Relaxed structures: P63/mmc MgMoN2(10-10) on I-42d CuGaSe2(103)

2 cells of MgMoN2(10-10) on 1 of CuGaSe2(103), with [1-210] along [010]; the film is strained by −3.8% and −4.4% in the plane and +1.9% along its normal. The learned potential PET-MAD placed the film on the substrate, for up to three pairs of terminations. DFT then relaxed up to 6 Å on each side of the interface, with the rest of the substrate held and the rest of the film rigid, and the same atoms of each slab alone.

The interface (16 Cu, 16 Ga, 36 Mg, 36 Mo, 72 N and 32 Se atoms), relaxed in r2SCAN+rVV10:
208
Lattice="5.5943 0 0 -2.7971 10.0444 0 0 0 64" pbc="T T F"
Se 4.053 0.865 7.537
Se 1.378 7.05 8.381
Ga 2.309 9.265 8.628
Se 1.384 3.21 9.29
Ga 2.435 5.297 9.545
Cu 2.961 1.285 9.592
Se -1.388 9.44 10.105
Cu 0.094 7.519 10.376
Se -1.287 5.599 10.951
Ga 0.019 3.526 11.245
Se 4.153 1.66 11.66
Ga 2.824 9.808 12.05
Se 1.391 7.875 12.396
Cu 2.785 5.951 12.785
Se 1.42 4.018 13.197
Cu 2.797 2.091 13.582
Se 1.399 0.182 13.978
Ga 0 8.282 14.35
Se -1.42 6.355 14.735
Ga 0 4.428 15.119
Se 4.196 2.483 15.491
Cu 0 0.574 15.887
Se 1.42 8.691 16.272
Cu 2.797 6.765 16.656
Se 1.399 4.856 17.052
Ga 2.797 2.911 17.425
Se 1.377 0.984 17.809
Ga 0 9.101 18.193
Se -1.399 7.157 18.566
Cu 0 5.248 18.962
Se 4.217 3.321 19.346
Cu 0 1.394 19.731
Se 1.399 9.53 20.127
Ga 2.797 7.585 20.499
Se 1.377 5.658 20.884
Ga 2.797 3.731 21.268
Se 1.399 1.786 21.64
Cu 0 9.921 22.037
Se -1.377 7.995 22.421
Cu 0 6.068 22.805
Se 4.196 4.159 23.201
Ga 0 2.214 23.574
Se 4.174 0.287 23.958
Ga 2.797 8.405 24.343
Se 1.399 6.46 24.715
Cu 2.797 4.551 25.111
Se 1.42 2.624 25.495
Cu 2.797 0.697 25.88
Se -1.399 8.832 26.276
Ga -0.034 6.864 26.62
Se 4.184 4.915 27.026
Ga 0.023 3.001 27.462
Se 4.125 1.114 27.845
Cu 2.757 9.277 28.131
Se 1.501 7.268 28.41
Cu 2.81 5.337 28.955
Se 1.386 3.462 29.462
Ga 2.773 1.498 29.882
Se -1.449 9.551 30.059
Ga 0.389 7.954 30.423
Se -1.275 5.894 30.734
Cu -0.509 3.683 30.956
Cu 2.329 9.491 31.595
Se 4.125 1.711 31.85
Mo -1.659 7.394 32.808
Mo 1.111 7.36 32.832
N 2.517 8.701 33.515
N 2.521 6.137 33.598
N -0.278 8.664 33.585
N -0.278 6.147 33.662
Mg 3.902 0.069 34.249
Mg 3.917 4.772 34.331
Mg 1.124 4.815 34.405
Mg -1.675 10.011 34.386
N -0.281 1.133 35.322
N 2.513 1.133 35.33
N -0.279 3.654 35.329
N 2.522 3.653 35.33
Mo -0.279 7.421 35.317
Mo 2.522 7.422 35.304
Mo 1.12 2.391 36.105
Mo 3.918 2.392 36.107
N -1.682 6.173 36.147
N 1.124 6.167 36.149
N -1.679 8.681 36.139
N 1.125 8.672 36.135
Mg -0.281 4.902 36.978
Mg 2.522 4.9 36.98
Mg -0.273 9.937 36.974
Mg 2.514 9.939 36.971
Mo -1.678 7.426 37.848
Mo 1.122 7.423 37.847
N 1.12 1.146 37.861
N 3.918 1.147 37.861
N 1.12 3.648 37.86
N 3.918 3.647 37.86
Mo -0.278 2.398 38.707
Mo 2.518 2.398 38.707
N -0.278 6.164 38.7
N 2.52 6.164 38.701
N -0.278 8.681 38.702
N 2.518 8.682 38.702
Mg 1.121 4.911 39.559
Mg 3.918 4.911 39.559
Mg -1.678 9.932 39.56
Mg 1.119 9.932 39.56
N -0.279 1.143 40.426
N 2.518 1.143 40.426
N -0.277 3.656 40.423
N 2.52 3.656 40.423
Mo -0.278 7.422 40.405
Mo 2.519 7.422 40.405
Mo 1.12 2.4 41.277
Mo 3.917 2.4 41.277
N -1.676 6.165 41.257
N 1.121 6.165 41.257
N -1.677 8.678 41.26
N 1.12 8.678 41.26
Mg -0.277 4.911 42.123
Mg 2.52 4.911 42.123
Mg -0.279 9.932 42.124
Mg 2.518 9.932 42.124
N 1.119 1.143 42.99
N 3.917 1.143 42.99
N 1.121 3.656 42.987
N 3.918 3.656 42.987
Mo -1.677 7.422 42.969
Mo 1.12 7.422 42.969
Mo -0.278 2.4 43.841
Mo 2.519 2.4 43.841
N -0.278 6.165 43.821
N 2.519 6.165 43.821
N -0.279 8.678 43.824
N 2.518 8.678 43.824
Mg 1.121 4.911 44.687
Mg 3.918 4.911 44.687
Mg -1.678 9.932 44.688
Mg 1.119 9.932 44.688
Mo -0.278 7.422 45.533
Mo 2.519 7.422 45.533
N -0.279 1.143 45.553
N 2.518 1.143 45.553
N -0.277 3.656 45.551
N 2.52 3.656 45.551
Mo 1.12 2.4 46.405
Mo 3.917 2.4 46.405
N -1.676 6.165 46.385
N 1.121 6.165 46.385
N -1.677 8.678 46.388
N 1.12 8.678 46.388
Mg -0.277 4.911 47.251
Mg 2.52 4.911 47.251
Mg -0.279 9.932 47.252
Mg 2.518 9.932 47.252
N 1.119 1.143 48.117
N 3.917 1.143 48.117
N 1.121 3.656 48.115
N 3.918 3.656 48.115
Mo -1.677 7.422 48.097
Mo 1.12 7.422 48.097
N -0.278 6.165 48.949
N 2.519 6.165 48.949
Mo -0.278 2.4 48.969
Mo 2.519 2.4 48.969
N -0.279 8.678 48.952
N 2.518 8.678 48.952
Mg 1.121 4.911 49.815
Mg 3.918 4.911 49.815
Mg -1.678 9.932 49.816
Mg 1.119 9.932 49.816
N -0.279 1.143 50.681
N 2.518 1.143 50.681
N -0.277 3.656 50.679
N 2.52 3.656 50.679
Mo -0.278 7.422 50.661
Mo 2.519 7.422 50.661
Mo 1.121 2.399 51.526
Mo 3.918 2.399 51.526
N -1.676 6.178 51.497
N 1.122 6.178 51.497
N -1.676 8.667 51.5
N 1.121 8.667 51.5
Mg -0.278 4.922 52.376
Mg 2.519 4.922 52.376
Mg -0.278 9.922 52.377
Mg 2.519 9.922 52.377
N 1.119 1.148 53.232
N 3.917 1.148 53.232
N 1.119 3.651 53.232
N 3.917 3.651 53.232
Mo -1.674 7.422 53.253
Mo 1.123 7.422 53.253
N -0.279 6.169 54.047
N 2.518 6.169 54.047
N -0.28 8.674 54.049
N 2.517 8.674 54.049
Mo -0.279 2.399 54.057
Mo 2.518 2.399 54.057
Mg 1.119 4.995 54.965
Mg 3.916 4.995 54.965
Mg -1.678 9.848 54.965
Mg 1.119 9.848 54.965
N -0.28 1.093 55.837
N 2.517 1.093 55.837
N -0.28 3.702 55.831
N 2.518 3.702 55.831
Mo 1.116 2.398 56.491
Mo 3.913 2.398 56.491

The strained slab of P63/mmc MgMoN2(10-10) alone (36 Mg, 36 Mo and 72 N atoms), relaxed in r2SCAN+rVV10:
144
Lattice="5.5943 0 0 -2.7971 10.0444 0 0 0 38.4" pbc="T T F"
Mo -1.673 7.421 7.34
Mo 1.124 7.421 7.34
N -0.274 6.135 8.059
N 2.523 6.135 8.059
N -0.274 8.707 8.059
N 2.523 8.707 8.059
Mg 1.125 4.837 8.912
Mg 3.922 4.837 8.912
Mg -1.672 10.005 8.912
Mg 1.125 10.005 8.912
N -0.274 1.133 9.829
N 2.523 1.133 9.829
N -0.274 3.664 9.829
N 2.523 3.664 9.829
Mo -0.274 7.421 9.803
Mo 2.523 7.421 9.803
Mo 1.125 2.399 10.614
Mo 3.922 2.399 10.614
N -1.672 6.174 10.643
N 1.125 6.174 10.643
N -1.673 8.668 10.643
N 1.125 8.668 10.643
Mg -0.274 4.9 11.493
Mg 2.523 4.9 11.493
Mg -0.274 9.942 11.493
Mg 2.523 9.942 11.493
N 1.125 1.147 12.366
N 3.922 1.147 12.366
N 1.125 3.651 12.366
N 3.922 3.651 12.366
Mo -1.672 7.421 12.352
Mo 1.125 7.421 12.352
Mo -0.274 2.399 13.215
Mo 2.523 2.399 13.215
N -0.274 6.163 13.204
N 2.524 6.163 13.204
N -0.274 8.679 13.205
N 2.523 8.679 13.205
Mg 1.126 4.91 14.067
Mg 3.923 4.91 14.067
Mg -1.673 9.932 14.068
Mg 1.124 9.932 14.068
N -0.275 1.142 14.934
N 2.522 1.142 14.934
N -0.273 3.656 14.931
N 2.524 3.656 14.931
Mo -0.274 7.421 14.913
Mo 2.523 7.421 14.913
Mo 1.125 2.399 15.785
Mo 3.922 2.399 15.785
N -1.672 6.165 15.765
N 1.125 6.165 15.765
N -1.673 8.678 15.768
N 1.124 8.678 15.768
Mg -0.273 4.91 16.631
Mg 2.524 4.91 16.631
Mg -0.275 9.932 16.632
Mg 2.523 9.932 16.632
N 1.124 1.142 17.497
N 3.921 1.142 17.497
N 1.126 3.656 17.495
N 3.923 3.656 17.495
Mo -1.672 7.421 17.477
Mo 1.125 7.421 17.477
Mo -0.274 2.399 18.349
Mo 2.523 2.399 18.349
N -0.273 6.165 18.329
N 2.524 6.165 18.329
N -0.274 8.678 18.331
N 2.523 8.678 18.331
Mg 1.126 4.91 19.195
Mg 3.923 4.91 19.195
Mg -1.673 9.932 19.196
Mg 1.124 9.932 19.196
Mo -0.274 7.421 20.041
Mo 2.523 7.421 20.041
N -0.275 1.142 20.061
N 2.522 1.142 20.061
N -0.273 3.656 20.059
N 2.524 3.656 20.059
Mo 1.125 2.399 20.913
Mo 3.922 2.399 20.913
N -1.672 6.165 20.893
N 1.125 6.165 20.893
N -1.673 8.678 20.895
N 1.124 8.678 20.895
Mg -0.273 4.91 21.759
Mg 2.524 4.91 21.759
Mg -0.275 9.932 21.76
Mg 2.523 9.932 21.76
N 1.124 1.142 22.625
N 3.921 1.142 22.625
N 1.126 3.656 22.623
N 3.923 3.656 22.623
Mo -1.672 7.421 22.605
Mo 1.125 7.421 22.605
Mo -0.274 2.399 23.477
Mo 2.523 2.399 23.477
N -0.273 6.165 23.457
N 2.524 6.165 23.457
N -0.274 8.678 23.459
N 2.523 8.678 23.459
Mg 1.126 4.91 24.323
Mg 3.923 4.91 24.323
Mg -1.673 9.932 24.324
Mg 1.124 9.932 24.324
N -0.275 1.142 25.189
N 2.522 1.142 25.189
N -0.273 3.656 25.187
N 2.524 3.656 25.187
Mo -0.274 7.421 25.169
Mo 2.523 7.421 25.169
Mo 1.125 2.399 26.034
Mo 3.923 2.399 26.034
N -1.671 6.177 26.005
N 1.126 6.177 26.005
N -1.672 8.667 26.008
N 1.125 8.667 26.008
Mg -0.273 4.922 26.883
Mg 2.524 4.922 26.883
Mg -0.274 9.921 26.884
Mg 2.523 9.921 26.884
N 1.124 1.148 27.74
N 3.921 1.148 27.74
N 1.124 3.65 27.74
N 3.921 3.65 27.74
Mo -1.669 7.421 27.761
Mo 1.128 7.421 27.761
Mo -0.275 2.399 28.565
Mo 2.523 2.399 28.565
N -0.275 6.169 28.555
N 2.522 6.169 28.555
N -0.275 8.674 28.557
N 2.522 8.674 28.557
Mg 1.124 4.995 29.473
Mg 3.921 4.995 29.473
Mg -1.674 9.848 29.473
Mg 1.123 9.848 29.473
N -0.276 1.092 30.345
N 2.521 1.092 30.345
N -0.275 3.702 30.339
N 2.522 3.702 30.339
Mo 1.121 2.398 30.999
Mo 3.918 2.398 30.999

The interface (16 Cu, 16 Ga, 36 Mg, 36 Mo, 72 N and 32 Se atoms), relaxed in r2SCAN+rVV10:
208
Lattice="5.5943 0 0 -2.7971 10.0444 0 0 0 64" pbc="T T F"
Se -1.743 9.321 7.611
Se -1.509 5.571 8.25
Cu 2.649 0.664 8.322
Cu -0.469 7.651 8.718
Ga -0.432 3.937 9.42
Se 4.246 1.71 9.518
Ga 2.873 9.735 9.722
Se 1.408 7.808 10.151
Cu 3.032 5.923 10.365
Se 1.428 4.074 10.923
Cu 2.714 2.082 11.356
Se 1.384 0.133 11.735
Ga 0.028 8.256 12.081
Se -1.431 6.341 12.462
Ga 0 4.428 12.866
Se 4.196 2.483 13.238
Cu 0 0.574 13.634
Se 1.42 8.691 14.019
Cu 2.797 6.765 14.403
Se 1.399 4.856 14.799
Ga 2.797 2.911 15.172
Se 1.377 0.984 15.556
Ga 0 9.101 15.94
Se -1.399 7.157 16.313
Cu 0 5.248 16.709
Se 4.217 3.321 17.093
Cu 0 1.394 17.478
Se 1.399 9.53 17.874
Ga 2.797 7.585 18.246
Se 1.377 5.658 18.631
Ga 2.797 3.731 19.015
Se 1.399 1.786 19.387
Cu 0 9.921 19.784
Se -1.377 7.995 20.168
Cu 0 6.068 20.552
Se 4.196 4.159 20.948
Ga 0 2.214 21.321
Se 4.174 0.287 21.705
Ga 2.797 8.405 22.09
Se 1.399 6.46 22.462
Cu 2.797 4.551 22.858
Se 1.42 2.624 23.242
Cu 2.797 0.697 23.627
Se -1.399 8.832 24.023
Ga 0 6.888 24.395
Se 4.174 4.961 24.78
Ga 0 3.034 25.164
Se 4.196 1.089 25.537
Cu 2.797 9.225 25.933
Se 1.401 7.328 26.323
Cu 2.763 5.404 26.656
Se 1.416 3.458 27.055
Ga 2.761 1.456 27.464
Se -1.457 9.611 27.903
Ga 0.09 7.762 28.341
Se -1.442 5.877 28.531
Cu -0.362 3.791 28.614
Se 4.165 1.84 29.381
Cu -2.728 9.995 29.944
Se 1.39 8.126 30.346
Se 1.096 4.33 30.534
Ga 2.93 6.227 30.632
Ga 2.583 2.383 31.175
Se 1.347 0.496 31.915
Mo 2.863 4.623 32.735
Mo 0.073 4.646 32.775
N 4.304 3.372 33.546
N 1.436 5.92 33.5
N 1.435 3.39 33.572
N -1.316 5.887 33.566
Mg 0.093 1.815 34.001
Mg 2.854 2.028 34.303
Mg 2.86 7.232 34.311
Mg 0.058 7.278 34.273
N 4.269 0.877 35.243
N 1.461 0.881 35.294
Mo 1.458 4.646 35.255
Mo 4.262 4.633 35.258
N -1.339 8.406 35.264
N 1.463 8.406 35.251
Mo 0.063 9.667 36.035
Mo 2.862 9.67 36.04
N 0.068 3.409 36.104
N 2.856 3.389 36.086
N 0.062 5.904 36.084
N 2.858 5.896 36.085
Mg 1.452 2.133 36.906
Mg 4.27 2.127 36.886
Mg -1.336 7.162 36.914
Mg 1.459 7.166 36.91
N 0.061 0.874 37.799
N 2.863 0.875 37.794
Mo 2.859 4.646 37.789
Mo 0.062 4.652 37.79
N 0.063 8.419 37.797
N 2.859 8.419 37.798
N 1.461 3.391 38.643
N 4.258 3.389 38.64
N -1.339 5.907 38.643
N 1.462 5.908 38.643
Mo -1.335 9.671 38.641
Mo 1.461 9.67 38.642
Mg 0.063 2.138 39.496
Mg 2.86 2.138 39.496
Mg 0.062 7.159 39.497
Mg 2.859 7.159 39.497
Mo 1.461 4.648 40.342
Mo 4.258 4.648 40.342
N 1.462 0.883 40.36
N 4.259 0.883 40.36
N -1.337 8.414 40.362
N 1.46 8.414 40.362
N 0.063 3.392 41.194
N 2.86 3.392 41.194
N 0.062 5.905 41.197
N 2.859 5.905 41.197
Mo 0.062 9.671 41.214
Mo 2.859 9.671 41.214
Mg 1.462 2.138 42.06
Mg 4.259 2.138 42.06
Mg -1.337 7.159 42.061
Mg 1.46 7.159 42.061
N 0.063 0.883 42.924
N 2.86 0.883 42.924
Mo 0.062 4.648 42.906
Mo 2.86 4.648 42.906
N 0.061 8.414 42.926
N 2.859 8.414 42.926
N 1.461 3.392 43.758
N 4.259 3.392 43.758
N -1.337 5.905 43.761
N 1.46 5.905 43.761
Mo -1.336 9.671 43.778
Mo 1.461 9.671 43.778
Mg 0.063 2.138 44.624
Mg 2.86 2.138 44.624
Mg 0.062 7.159 44.625
Mg 2.859 7.159 44.625
N 1.462 0.883 45.488
N 4.259 0.883 45.488
Mo 1.461 4.648 45.47
Mo 4.258 4.648 45.47
N -1.337 8.414 45.49
N 1.46 8.414 45.49
N 0.063 3.392 46.322
N 2.86 3.392 46.322
N 0.062 5.905 46.324
N 2.859 5.905 46.324
Mo 0.062 9.671 46.342
Mo 2.859 9.671 46.342
Mg 1.462 2.138 47.188
Mg 4.259 2.138 47.188
Mg -1.337 7.159 47.189
Mg 1.46 7.159 47.189
Mo 0.062 4.648 48.034
Mo 2.86 4.648 48.034
N 0.063 0.883 48.052
N 2.86 0.883 48.052
N 0.061 8.414 48.054
N 2.859 8.414 48.054
N 1.461 3.392 48.886
N 4.259 3.392 48.886
N -1.337 5.905 48.888
N 1.46 5.905 48.888
Mo -1.336 9.671 48.906
Mo 1.461 9.671 48.906
Mg 0.063 2.138 49.752
Mg 2.86 2.138 49.752
Mg 0.062 7.159 49.753
Mg 2.859 7.159 49.753
N 1.462 0.883 50.616
N 4.259 0.883 50.616
Mo 1.461 4.648 50.598
Mo 4.258 4.648 50.598
N -1.337 8.414 50.618
N 1.46 8.414 50.618
N 0.064 3.404 51.434
N 2.861 3.404 51.434
N 0.063 5.894 51.437
N 2.86 5.894 51.437
Mo 0.063 9.67 51.462
Mo 2.86 9.67 51.462
Mg 1.462 2.149 52.312
Mg 4.259 2.149 52.312
Mg -1.336 7.149 52.313
Mg 1.461 7.149 52.313
N 0.062 0.877 53.169
N 2.859 0.877 53.169
Mo 0.065 4.648 53.19
Mo 2.862 4.648 53.19
N 0.061 8.419 53.169
N 2.859 8.419 53.169
N 1.46 3.396 53.984
N 4.257 3.396 53.984
N -1.338 5.901 53.986
N 1.459 5.901 53.986
Mo -1.337 9.67 53.994
Mo 1.46 9.67 53.994
Mg 0.061 2.222 54.902
Mg 2.859 2.222 54.902
Mg 0.061 7.075 54.902
Mg 2.858 7.075 54.902
N 1.46 0.929 55.768
N 4.257 0.929 55.768
N -1.338 8.364 55.774
N 1.459 8.364 55.774
Mo 0.058 9.669 56.428
Mo 2.855 9.669 56.428
